Relaxed structures from a DFT study of an N vacancy near the interface of h-BN on monolayer WSe2

They can include metastable forms and reference structures, such as a clean host or a free molecule. Learned potentials proposed many of the starting structures, and made any amorphous part.

A reaction's end (B84H2N83Se32W16, charge +1), relaxed in r2SCAN+rVV10:
217
Lattice="13.1978 0 0 0 11.4296 0 0 0 16.7688" pbc="T T T"
Se 11.493 1.349 1.549
Se 8.188 1.351 1.549
Se 6.537 4.209 1.546
Se 9.842 4.211 1.545
Se 13.15 4.207 1.544
Se 1.599 7.07 1.548
Se 8.188 7.07 1.545
Se 11.496 7.073 1.548
Se 6.536 9.931 1.55
Se 9.842 9.933 1.542
Se 13.15 9.933 1.548
Se 1.597 1.356 1.557
Se 4.889 1.353 1.557
Se 3.244 4.211 1.556
Se 4.888 7.073 1.55
Se 3.245 9.929 1.556
W 3.244 0.402 3.224
W 6.541 0.402 3.219
W 9.842 0.403 3.215
W 13.144 0.403 3.218
W 1.595 3.26 3.222
W 4.894 3.258 3.221
W 8.187 3.256 3.207
W 11.5 3.256 3.206
W 3.244 6.117 3.219
W 6.536 6.114 3.208
W 9.841 6.118 3.208
W 13.153 6.11 3.206
W 1.595 8.974 3.219
W 4.894 8.975 3.219
W 8.193 8.982 3.206
W 11.495 8.99 3.204
Se 11.514 7.086 4.848
Se 1.593 1.356 4.886
Se 4.892 1.354 4.888
Se 8.192 1.356 4.88
Se 11.491 1.355 4.879
Se 3.244 4.213 4.886
Se 6.546 4.213 4.881
Se 9.841 4.196 4.856
Se 13.14 4.212 4.882
Se 1.593 7.066 4.882
Se 4.893 7.069 4.882
Se 8.176 7.079 4.859
Se 3.244 9.924 4.886
Se 6.545 9.927 4.882
Se 9.842 9.928 4.878
Se 13.142 9.929 4.881
H 10.162 6.411 6.528
H 9.694 5.874 6.783
N 3.938 0.415 8.35
B 2.521 0.141 8.365
B 9.124 0.135 8.432
N 10.532 0.423 8.415
B 0.164 0.96 8.393
B 6.764 0.957 8.406
N 1.575 1.232 8.39
N 8.182 1.229 8.447
B 4.409 1.777 8.362
B 11.006 1.784 8.433
N 5.832 2.055 8.388
N 12.411 2.056 8.411
B 2.043 2.593 8.377
N 3.463 2.865 8.362
B 6.3 3.414 8.421
B 12.875 3.411 8.421
N 1.091 3.685 8.386
B 3.937 4.223 8.377
N 5.362 4.496 8.405
B 1.578 5.039 8.389
N 2.994 5.311 8.378
B 5.837 5.847 8.436
N 0.63 6.126 8.416
B 3.473 6.669 8.39
N 4.897 6.935 8.419
B 1.111 7.488 8.401
N 2.526 7.757 8.377
B 5.353 8.301 8.401
N 0.157 8.569 8.415
N 6.772 8.57 8.424
B 2.995 9.12 8.363
N 4.412 9.389 8.361
N 11.005 9.389 8.444
B 0.633 9.936 8.384
B 7.238 9.937 8.413
N 2.047 10.208 8.362
N 8.655 10.199 8.437
B 4.88 10.753 8.36
B 11.477 10.759 8.409
N 6.297 11.026 8.382
N 12.887 11.029 8.388
B 8.647 2.577 8.478
N 10.05 2.896 8.488
N 7.742 3.696 8.482
B 10.513 4.233 8.539
N 11.901 4.517 8.481
B 8.204 5.032 8.542
B 12.425 5.861 8.486
N 7.287 6.113 8.487
B 10.062 6.664 8.52
N 11.458 6.92 8.544
B 7.708 7.493 8.485
N 9.124 7.728 8.532
B 11.943 8.303 8.472
B 9.599 9.113 8.475
N 2.524 0.148 11.638
B 3.937 0.42 11.643
B 1.581 1.236 11.647
N 4.409 1.781 11.642
N 2.053 2.597 11.643
B 3.467 2.869 11.647
N 3.938 4.23 11.647
N 3.466 6.679 11.649
N 2.995 9.129 11.642
B 4.408 9.401 11.649
B 2.053 10.217 11.646
N 4.88 10.761 11.643
N 9.122 0.148 11.669
B 10.536 0.419 11.674
N 0.167 0.964 11.651
N 6.766 0.964 11.656
B 8.179 1.235 11.671
N 11.008 1.78 11.668
B 5.822 2.052 11.657
B 12.423 2.052 11.666
N 8.651 2.597 11.668
B 10.065 2.867 11.678
N 6.295 3.413 11.659
N 12.894 3.414 11.661
B 1.111 3.686 11.657
B 7.707 3.684 11.675
N 10.537 4.23 11.669
B 5.351 4.502 11.661
B 11.953 4.502 11.677
N 1.581 5.046 11.653
N 8.18 5.046 11.668
B 2.996 5.319 11.653
B 9.594 5.319 11.684
N 5.823 5.863 11.66
N 12.422 5.862 11.67
B 0.64 6.135 11.666
B 7.235 6.136 11.677
N 10.065 6.679 11.676
B 4.88 6.952 11.659
B 11.481 6.952 11.682
N 1.11 7.496 11.656
N 7.708 7.495 11.673
B 2.524 7.768 11.652
B 9.122 7.769 11.685
N 5.352 8.312 11.653
N 11.951 8.312 11.672
B 0.168 8.585 11.665
B 6.764 8.585 11.669
N 9.594 9.128 11.677
B 11.008 9.401 11.679
N 0.638 9.945 11.652
N 7.237 9.945 11.663
B 8.65 10.217 11.676
N 11.479 10.761 11.667
B 6.293 11.033 11.658
B 12.894 11.033 11.661
B 2.527 0.147 14.893
B 9.126 0.147 14.901
N 3.941 0.418 14.907
N 10.54 0.418 14.915
B 0.172 0.963 14.893
B 6.77 0.963 14.893
N 1.585 1.235 14.87
N 8.184 1.235 14.874
B 4.413 1.779 14.907
B 11.012 1.779 14.914
N 5.827 2.052 14.902
N 12.427 2.052 14.905
B 2.056 2.595 14.895
B 8.655 2.595 14.901
N 3.47 2.867 14.905
N 10.069 2.867 14.912
B 6.298 3.412 14.909
B 12.898 3.412 14.91
N 1.114 3.684 14.909
N 7.713 3.684 14.913
B 3.941 4.229 14.906
B 10.54 4.229 14.912
N 5.355 4.501 14.904
N 11.954 4.501 14.908
B 1.585 5.045 14.912
B 8.183 5.045 14.917
N 2.998 5.318 14.903
N 9.597 5.318 14.907
B 5.826 5.862 14.897
B 12.425 5.862 14.899
N 0.641 6.133 14.912
N 7.24 6.133 14.913
B 3.471 6.678 14.891
B 10.07 6.678 14.898
N 4.884 6.95 14.871
N 11.483 6.95 14.875
B 1.114 7.494 14.91
B 7.712 7.494 14.914
N 2.528 7.767 14.901
N 9.127 7.767 14.908
B 5.355 8.31 14.897
B 11.955 8.31 14.901
N 0.171 8.582 14.91
N 6.77 8.582 14.911
B 2.999 9.127 14.906
B 9.598 9.127 14.914
N 4.414 9.399 14.908
N 11.012 9.399 14.915
B 0.642 9.944 14.908
B 7.24 9.944 14.911
N 2.055 10.216 14.902
N 8.654 10.216 14.909
B 4.884 10.76 14.911
B 11.483 10.76 14.917
N 6.298 11.033 14.904
N 12.897 11.033 14.905

A reaction's end (B84H2N83Se32W16, charge +1), relaxed in r2SCAN+rVV10:
217
Lattice="13.1978 0 0 0 11.4296 0 0 0 16.7688" pbc="T T T"
Se 2.732 0.885 1.565
Se 6.028 0.89 1.57
Se 9.324 0.886 1.564
Se 12.631 0.887 1.559
Se 1.088 3.741 1.562
Se 4.381 3.741 1.572
Se 7.677 3.743 1.572
Se 10.976 3.739 1.562
Se 2.736 6.601 1.567
Se 6.027 6.598 1.573
Se 9.324 6.603 1.567
Se 12.631 6.599 1.558
Se 1.084 9.456 1.56
Se 4.385 9.457 1.569
Se 7.674 9.457 1.566
Se 10.98 9.459 1.559
W 2.732 2.788 3.233
W 6.03 2.791 3.239
W 9.326 2.789 3.232
W 12.634 2.79 3.224
W 1.084 5.647 3.226
W 4.38 5.646 3.239
W 7.676 5.646 3.236
W 10.982 5.648 3.223
W 2.732 8.505 3.231
W 6.031 8.503 3.237
W 9.33 8.512 3.227
W 12.632 8.505 3.223
W 1.081 11.361 3.227
W 4.381 11.363 3.234
W 7.678 11.362 3.232
W 10.981 11.366 3.225
Se 2.727 0.882 4.896
Se 6.029 0.885 4.899
Se 9.329 0.883 4.893
Se 12.63 0.888 4.889
Se 1.082 3.743 4.892
Se 4.377 3.74 4.903
Se 7.681 3.741 4.906
Se 10.98 3.741 4.883
Se 2.727 6.603 4.896
Se 6.029 6.599 4.905
Se 9.333 6.605 4.882
Se 12.631 6.601 4.885
Se 1.079 9.456 4.892
Se 4.38 9.457 4.898
Se 7.679 9.458 4.896
Se 10.985 9.461 4.886
H 9.702 5.54 7.649
B 10.371 4.369 8.076
B 9.887 6.906 8.06
N 9.781 3.095 8.213
N 11.716 4.683 8.222
B 12.21 6.037 8.236
N 11.251 7.115 8.193
N 8.867 7.864 8.216
B 8.861 0.308 8.318
N 10.272 0.602 8.32
B 6.504 1.119 8.344
B 13.101 1.127 8.329
N 1.314 1.397 8.343
N 7.923 1.404 8.335
B 4.143 1.932 8.341
B 10.742 1.964 8.276
N 5.557 2.203 8.339
N 12.152 2.228 8.296
N 3.201 3.022 8.349
B 12.656 3.569 8.312
N 0.397 6.303 8.326
B 3.204 6.838 8.349
B 0.864 7.668 8.333
N 2.268 7.933 8.347
B 11.71 8.499 8.295
N 6.516 8.725 8.347
N 13.111 8.752 8.329
B 9.339 9.274 8.289
N 10.745 9.56 8.325
B 0.383 10.116 8.345
B 6.98 10.093 8.329
N 8.399 10.362 8.316
B 11.215 10.935 8.336
N 6.042 11.184 8.346
N 12.627 11.198 8.341
B 2.264 0.308 8.352
N 3.678 0.574 8.355
B 1.793 2.752 8.359
B 8.366 2.774 8.377
B 6.009 3.561 8.416
N 0.853 3.848 8.377
B 3.669 4.382 8.367
N 5.078 4.654 8.405
B 1.333 5.205 8.36
N 2.736 5.476 8.362
B 5.539 6.013 8.412
N 4.616 7.108 8.351
B 7.435 7.623 8.375
B 5.092 8.466 8.37
B 2.741 9.293 8.366
N 4.155 9.557 8.389
N 1.794 10.38 8.356
B 4.624 10.917 8.366
N 6.955 6.28 8.539
N 7.42 3.837 8.556
B 7.794 5.176 8.874
H 8.818 5.374 9.451
N 2.176 0.294 11.612
N 8.775 0.293 11.623
B 3.59 0.566 11.629
B 10.188 0.566 11.618
N 13.017 1.111 11.599
B 1.234 1.382 11.611
N 4.062 1.927 11.64
N 10.659 1.927 11.621
B 12.074 2.199 11.614
N 1.705 2.743 11.615
B 3.119 3.015 11.64
N 12.545 3.56 11.609
B 0.763 3.832 11.616
B 11.602 4.648 11.644
N 1.233 5.192 11.613
B 2.648 5.465 11.639
N 12.074 6.008 11.615
B 0.292 6.281 11.613
N 3.119 6.825 11.638
B 11.131 7.097 11.641
N 0.762 7.641 11.604
B 2.177 7.914 11.622
N 11.602 8.457 11.602
B 13.018 8.73 11.604
N 2.648 9.274 11.618
N 9.246 9.273 11.623
B 4.062 9.547 11.635
B 10.66 9.546 11.612
N 0.29 10.09 11.597
N 6.89 10.09 11.636
B 1.705 10.363 11.612
B 8.303 10.362 11.631
N 4.533 10.907 11.629
N 11.131 10.907 11.596
B 5.947 11.179 11.64
B 12.546 11.179 11.601
N 6.418 1.11 11.65
B 7.831 1.382 11.661
B 5.475 2.198 11.67
N 8.303 2.743 11.7
B 9.717 3.015 11.68
N 5.946 3.559 11.711
N 3.59 4.376 11.655
N 10.188 4.376 11.69
B 5.003 4.648 11.702
B 9.245 5.464 11.747
N 5.475 6.008 11.713
N 9.717 6.823 11.688
B 4.532 7.098 11.672
N 7.361 7.641 11.702
B 8.774 7.913 11.681
N 5.005 8.457 11.653
B 6.418 8.73 11.667
B 7.359 3.829 11.755
N 7.829 5.191 11.802
B 6.887 6.281 11.756
B 2.179 0.289 14.888
B 8.778 0.289 14.906
N 3.593 0.561 14.89
N 10.192 0.561 14.887
B 6.42 1.105 14.922
B 13.019 1.105 14.889
N 1.235 1.378 14.891
N 7.834 1.377 14.923
B 4.064 1.921 14.914
B 10.663 1.921 14.907
N 5.478 2.194 14.927
N 12.077 2.194 14.896
B 1.706 2.738 14.89
B 8.305 2.738 14.923
N 3.12 3.01 14.915
N 9.72 3.01 14.927
B 5.949 3.555 14.923
B 12.549 3.555 14.886
N 0.764 3.827 14.863
N 7.363 3.827 14.91
B 3.592 4.371 14.917
B 10.192 4.371 14.924
N 5.007 4.644 14.927
N 11.606 4.644 14.901
B 1.236 5.187 14.881
B 7.835 5.187 14.926
N 2.65 5.459 14.901
N 9.249 5.459 14.93
B 5.478 6.004 14.932
B 12.078 6.004 14.899
N 0.294 6.276 14.883
N 6.893 6.276 14.933
B 3.121 6.82 14.912
B 9.72 6.82 14.926
N 4.535 7.093 14.927
N 11.134 7.093 14.91
B 0.765 7.637 14.895
B 7.363 7.637 14.936
N 2.178 7.909 14.9
N 8.777 7.909 14.927
B 5.005 8.454 14.913
B 11.605 8.454 14.889
N 6.42 8.725 14.931
N 13.019 8.725 14.893
B 2.65 9.27 14.885
B 9.249 9.27 14.898
N 4.063 9.541 14.875
N 10.662 9.541 14.862
B 0.293 10.086 14.885
B 6.892 10.086 14.917
N 1.708 10.359 14.881
N 8.306 10.359 14.904
B 4.535 10.902 14.89
B 11.134 10.902 14.873
N 5.949 11.173 14.908
N 12.548 11.174 14.877

A reaction's end (B84H2N83Se32W16, charge +1), relaxed in r2SCAN+rVV10:
217
Lattice="13.1978 0 0 0 11.4296 0 0 0 16.7688" pbc="T T T"
Se 2.035 1.417 1.548
Se 5.326 1.406 1.54
Se 8.634 1.423 1.548
Se 11.935 1.406 1.54
Se 0.389 4.284 1.539
Se 3.675 4.281 1.54
Se 6.977 4.279 1.548
Se 10.285 4.278 1.544
Se 8.63 7.135 1.547
Se 6.975 9.997 1.545
Se 10.287 9.998 1.544
Se 2.032 7.132 1.554
Se 5.333 7.137 1.552
Se 11.935 7.138 1.552
Se 0.387 9.987 1.553
Se 3.677 9.988 1.552
W 0.386 0.464 3.213
W 3.682 0.463 3.214
W 6.982 0.47 3.212
W 10.284 0.469 3.212
W 2.033 3.325 3.21
W 5.314 3.312 3.197
W 8.635 3.324 3.211
W 11.947 3.315 3.195
W 0.384 6.18 3.217
W 3.684 6.18 3.216
W 6.98 6.187 3.214
W 10.286 6.185 3.213
W 2.033 9.035 3.221
W 5.331 9.042 3.217
W 11.932 9.042 3.217
W 8.632 9.053 3.201
Se 6.947 4.258 4.848
Se 2.035 1.42 4.877
Se 5.326 1.415 4.876
Se 8.634 1.422 4.879
Se 11.935 1.417 4.874
Se 0.383 4.272 4.875
Se 3.679 4.272 4.876
Se 10.318 4.26 4.85
Se 2.032 7.127 4.884
Se 5.332 7.136 4.883
Se 11.933 7.136 4.883
Se 8.631 7.167 4.858
Se 0.384 9.992 4.883
Se 3.681 9.992 4.884
Se 6.984 9.997 4.877
Se 10.278 9.998 4.877
H 8.265 5.045 6.486
H 8.923 5.257 6.792
B 2.395 0.13 8.35
N 3.813 0.404 8.346
N 1.922 10.197 8.344
B 8.998 0.124 8.41
N 10.406 0.415 8.39
B 0.037 0.948 8.379
B 6.639 0.946 8.419
N 1.448 1.22 8.373
N 8.057 1.219 8.446
B 4.284 1.766 8.377
B 10.88 1.777 8.426
N 5.706 2.043 8.427
N 12.286 2.045 8.413
B 1.92 2.58 8.377
N 3.338 2.853 8.371
B 12.756 3.397 8.425
N 0.969 3.671 8.396
B 3.811 4.211 8.394
N 5.234 4.485 8.441
B 1.454 5.026 8.386
N 2.868 5.299 8.385
B 12.304 5.847 8.449
N 0.505 6.115 8.388
B 3.344 6.659 8.404
N 4.765 6.927 8.443
B 0.984 7.478 8.378
N 2.398 7.747 8.385
B 5.225 8.291 8.419
B 11.815 8.291 8.42
N 0.029 8.557 8.372
N 6.646 8.56 8.428
B 2.869 9.11 8.369
B 9.474 9.097 8.438
N 4.286 9.379 8.381
N 10.877 9.376 8.412
B 0.507 9.925 8.353
B 7.113 9.925 8.402
N 8.531 10.185 8.405
B 4.755 10.742 8.366
B 11.35 10.748 8.381
N 6.173 11.015 8.383
N 12.76 11.017 8.361
B 8.521 2.57 8.495
N 9.925 2.895 8.487
B 6.173 3.402 8.47
N 7.612 3.683 8.531
B 10.403 4.23 8.535
N 11.789 4.503 8.471
B 8.063 5.029 8.518
B 5.704 5.838 8.477
N 7.144 6.11 8.532
N 11.327 6.905 8.484
B 7.577 7.48 8.494
N 9.002 7.703 8.505
B 9.941 6.642 8.553
N 2.396 0.129 11.633
B 3.809 0.401 11.644
N 0.039 0.946 11.641
B 1.454 1.218 11.642
N 4.281 1.762 11.648
N 1.925 2.579 11.642
N 1.453 5.028 11.649
N 0.982 7.477 11.645
B 2.396 7.75 11.649
B 0.04 8.566 11.65
N 2.867 9.11 11.639
N 0.51 9.926 11.638
B 1.925 10.198 11.639
N 4.752 10.743 11.645
B 12.766 11.014 11.647
N 8.994 0.129 11.664
B 10.408 0.4 11.664
N 6.638 0.945 11.661
B 8.051 1.216 11.673
N 10.88 1.762 11.66
B 5.694 2.033 11.665
B 12.295 2.033 11.658
N 8.523 2.578 11.672
B 9.937 2.848 11.676
B 3.338 2.85 11.652
N 6.167 3.395 11.67
N 12.765 3.395 11.653
B 0.983 3.667 11.653
B 7.579 3.665 11.682
N 3.81 4.211 11.656
N 10.409 4.211 11.663
B 5.223 4.483 11.672
B 11.825 4.483 11.668
N 8.052 5.028 11.675
B 2.868 5.3 11.656
B 9.466 5.299 11.681
N 5.695 5.844 11.672
N 12.294 5.844 11.656
B 0.512 6.117 11.656
B 7.107 6.117 11.683
N 3.339 6.661 11.652
N 9.937 6.66 11.664
B 4.752 6.933 11.666
B 11.353 6.933 11.668
N 7.58 7.477 11.674
B 8.993 7.75 11.679
N 5.224 8.293 11.658
N 11.823 8.293 11.654
B 6.636 8.566 11.671
N 9.466 9.109 11.665
B 4.28 9.382 11.65
B 10.88 9.382 11.663
N 7.109 9.926 11.662
B 8.522 10.198 11.67
N 11.351 10.742 11.651
B 6.165 11.014 11.66
B 2.398 0.124 14.9
B 8.997 0.124 14.909
N 3.812 0.396 14.914
N 10.411 0.396 14.919
B 0.042 0.941 14.885
B 6.64 0.941 14.893
N 1.455 1.212 14.875
N 8.054 1.212 14.886
B 4.284 1.757 14.904
B 10.883 1.757 14.907
N 5.698 2.03 14.887
N 12.297 2.03 14.882
B 1.927 2.572 14.888
B 8.526 2.572 14.899
N 3.341 2.845 14.905
N 9.94 2.845 14.911
B 6.169 3.389 14.9
B 12.769 3.389 14.893
N 0.985 3.661 14.886
N 7.584 3.661 14.897
B 3.812 4.206 14.909
B 10.411 4.206 14.913
N 5.226 4.478 14.913
N 11.826 4.478 14.908
B 1.456 5.022 14.905
B 8.054 5.022 14.915
N 2.869 5.295 14.903
N 9.468 5.295 14.908
B 5.697 5.839 14.911
B 12.296 5.839 14.906
N 0.513 6.111 14.915
N 7.112 6.111 14.925
B 3.341 6.655 14.89
B 9.94 6.656 14.894
N 4.754 6.927 14.885
N 11.353 6.927 14.883
B 0.985 7.472 14.904
B 7.583 7.472 14.913
N 2.399 7.744 14.883
N 8.998 7.744 14.889
B 5.226 8.287 14.897
B 11.825 8.287 14.894
N 0.042 8.559 14.905
N 6.641 8.559 14.913
B 2.87 9.104 14.893
B 9.469 9.104 14.9
N 4.285 9.376 14.89
N 10.884 9.376 14.892
B 0.513 9.921 14.905
B 7.112 9.921 14.914
N 1.927 10.193 14.903
N 8.526 10.193 14.913
B 4.755 10.737 14.907
B 11.354 10.737 14.908
N 6.169 11.01 14.906
N 12.768 11.01 14.901

A reaction's end (B84H2N83Se32W16, charge +1), relaxed in r2SCAN+rVV10:
217
Lattice="13.1978 0 0 0 11.4296 0 0 0 16.7688" pbc="T T T"
Se 2.145 1.797 1.565
Se 5.444 1.788 1.558
Se 8.748 1.799 1.565
Se 12.045 1.792 1.566
Se 0.498 4.66 1.562
Se 3.792 4.656 1.556
Se 7.095 4.658 1.558
Se 10.401 4.657 1.564
Se 2.143 7.513 1.567
Se 5.444 7.518 1.56
Se 8.748 7.515 1.565
Se 12.046 7.517 1.571
Se 0.499 10.368 1.57
Se 3.794 10.37 1.565
Se 7.1 10.37 1.567
Se 10.397 10.372 1.57
W 0.5 0.844 3.233
W 3.796 0.844 3.229
W 7.097 0.847 3.23
W 10.396 0.847 3.234
W 2.147 3.704 3.227
W 5.438 3.697 3.215
W 8.75 3.705 3.227
W 12.053 3.7 3.225
W 0.497 6.56 3.234
W 3.798 6.56 3.226
W 7.093 6.567 3.223
W 10.398 6.562 3.232
W 2.149 9.417 3.234
W 5.446 9.42 3.23
W 8.748 9.418 3.233
W 12.047 9.42 3.238
Se 2.149 1.8 4.894
Se 5.443 1.799 4.891
Se 8.746 1.803 4.895
Se 12.047 1.797 4.896
Se 0.499 4.654 4.896
Se 3.798 4.653 4.888
Se 7.078 4.655 4.864
Se 10.411 4.651 4.885
Se 2.149 7.509 4.896
Se 5.444 7.515 4.892
Se 8.741 7.513 4.895
Se 12.045 7.513 4.901
Se 0.502 10.37 4.9
Se 3.797 10.373 4.897
Se 7.096 10.372 4.896
Se 10.394 10.373 4.901
H 8.868 5.087 7.079
B 7.888 4.897 7.736
N 7.541 3.564 8.133
N 7.073 6.01 8.12
B 8.487 2.501 8.299
B 6.133 3.288 8.302
N 5.202 4.382 8.302
B 5.662 5.742 8.284
B 7.558 7.35 8.291
N 6.641 8.454 8.342
B 2.389 0.036 8.361
B 8.985 0.036 8.377
N 3.802 0.303 8.366
N 10.395 0.331 8.377
B 6.628 0.847 8.379
B 0.028 0.856 8.39
N 1.439 1.124 8.374
N 8.046 1.131 8.367
B 4.27 1.661 8.382
B 10.868 1.691 8.415
N 5.683 1.932 8.402
N 12.278 1.955 8.428
B 1.92 2.479 8.372
N 3.328 2.751 8.365
N 9.906 2.823 8.438
B 12.783 3.295 8.424
N 0.981 3.575 8.384
B 3.793 4.111 8.352
B 1.458 4.934 8.386
N 2.86 5.206 8.377
N 0.52 6.032 8.401
B 3.329 6.568 8.391
N 4.74 6.836 8.372
B 0.989 7.397 8.392
N 2.394 7.661 8.403
B 5.218 8.194 8.352
B 11.836 8.227 8.408
N 0.04 8.482 8.372
B 2.866 9.02 8.374
B 9.463 9.002 8.409
N 4.281 9.285 8.363
N 10.871 9.288 8.399
B 0.508 9.845 8.362
B 7.104 9.821 8.37
N 1.919 10.108 8.356
N 8.524 10.089 8.377
B 4.748 10.646 8.367
B 11.34 10.663 8.378
N 6.166 10.913 8.379
N 12.751 10.928 8.373
N 11.841 4.41 8.48
B 12.333 5.766 8.464
N 11.375 6.843 8.487
N 8.991 7.591 8.452
B 10.494 4.093 8.566
B 10.008 6.632 8.583
H 9.783 5.275 8.917
N 2.386 0.04 11.638
N 8.985 0.039 11.635
B 3.8 0.312 11.635
B 10.398 0.31 11.649
N 0.029 0.856 11.648
N 6.628 0.856 11.623
B 1.444 1.128 11.647
B 8.041 1.127 11.632
N 4.272 1.673 11.625
N 10.87 1.672 11.645
B 5.685 1.944 11.621
N 1.915 2.489 11.641
N 8.514 2.489 11.621
B 3.33 2.761 11.632
B 9.926 2.757 11.643
N 6.158 3.305 11.605
B 7.57 3.577 11.615
N 3.801 4.122 11.621
N 10.399 4.121 11.632
B 5.215 4.394 11.611
N 1.444 4.938 11.646
N 8.043 4.938 11.607
B 2.86 5.21 11.636
B 9.454 5.209 11.642
N 5.686 5.755 11.604
B 7.098 6.027 11.613
N 3.33 6.571 11.628
N 9.928 6.57 11.63
B 4.743 6.844 11.621
N 0.973 7.387 11.649
N 7.571 7.387 11.619
B 2.388 7.66 11.642
B 8.982 7.661 11.641
N 5.214 8.204 11.621
B 6.627 8.477 11.627
N 2.858 9.02 11.635
N 9.456 9.02 11.64
B 4.272 9.293 11.632
N 0.501 9.836 11.647
N 7.1 9.836 11.628
B 1.916 10.109 11.644
B 8.512 10.109 11.64
N 4.743 10.653 11.629
N 11.342 10.652 11.648
B 6.156 10.925 11.631
B 12.285 1.943 11.658
N 12.756 3.305 11.655
B 0.974 3.577 11.654
B 11.816 4.393 11.662
N 12.285 5.754 11.657
B 0.504 6.027 11.66
B 11.345 6.844 11.662
N 11.813 8.203 11.655
B 0.031 8.476 11.658
B 10.871 9.293 11.656
B 12.757 10.925 11.653
B 2.388 0.035 14.908
B 8.986 0.035 14.906
N 3.802 0.308 14.904
N 10.401 0.308 14.91
B 0.031 0.852 14.891
B 6.629 0.852 14.878
N 1.445 1.123 14.896
N 8.043 1.123 14.888
B 4.274 1.668 14.889
B 10.873 1.668 14.898
N 5.688 1.941 14.86
N 12.287 1.941 14.874
B 1.917 2.484 14.901
B 8.515 2.484 14.894
N 3.331 2.757 14.9
N 9.93 2.757 14.902
B 6.159 3.3 14.88
B 12.758 3.3 14.897
N 0.974 3.572 14.901
N 7.573 3.572 14.886
B 3.802 4.117 14.897
B 10.401 4.117 14.904
N 5.216 4.389 14.894
N 11.815 4.389 14.909
B 1.445 4.934 14.904
B 8.043 4.934 14.892
N 2.858 5.206 14.89
N 9.457 5.206 14.887
B 5.687 5.75 14.894
B 12.286 5.75 14.911
N 0.502 6.023 14.911
N 7.101 6.023 14.893
B 3.33 6.567 14.88
B 9.929 6.567 14.884
N 4.744 6.838 14.883
N 11.343 6.838 14.896
B 0.975 7.384 14.9
B 7.573 7.383 14.887
N 2.388 7.655 14.87
N 8.987 7.655 14.865
B 5.216 8.199 14.893
B 11.815 8.199 14.908
N 0.032 8.472 14.912
N 6.63 8.472 14.897
B 2.86 9.015 14.892
B 9.458 9.015 14.893
N 4.274 9.287 14.894
N 10.873 9.287 14.904
B 0.503 9.833 14.912
B 7.101 9.832 14.9
N 1.917 10.104 14.91
N 8.516 10.104 14.905
B 4.745 10.648 14.898
B 11.344 10.649 14.909
N 6.158 10.921 14.889
N 12.757 10.921 14.902
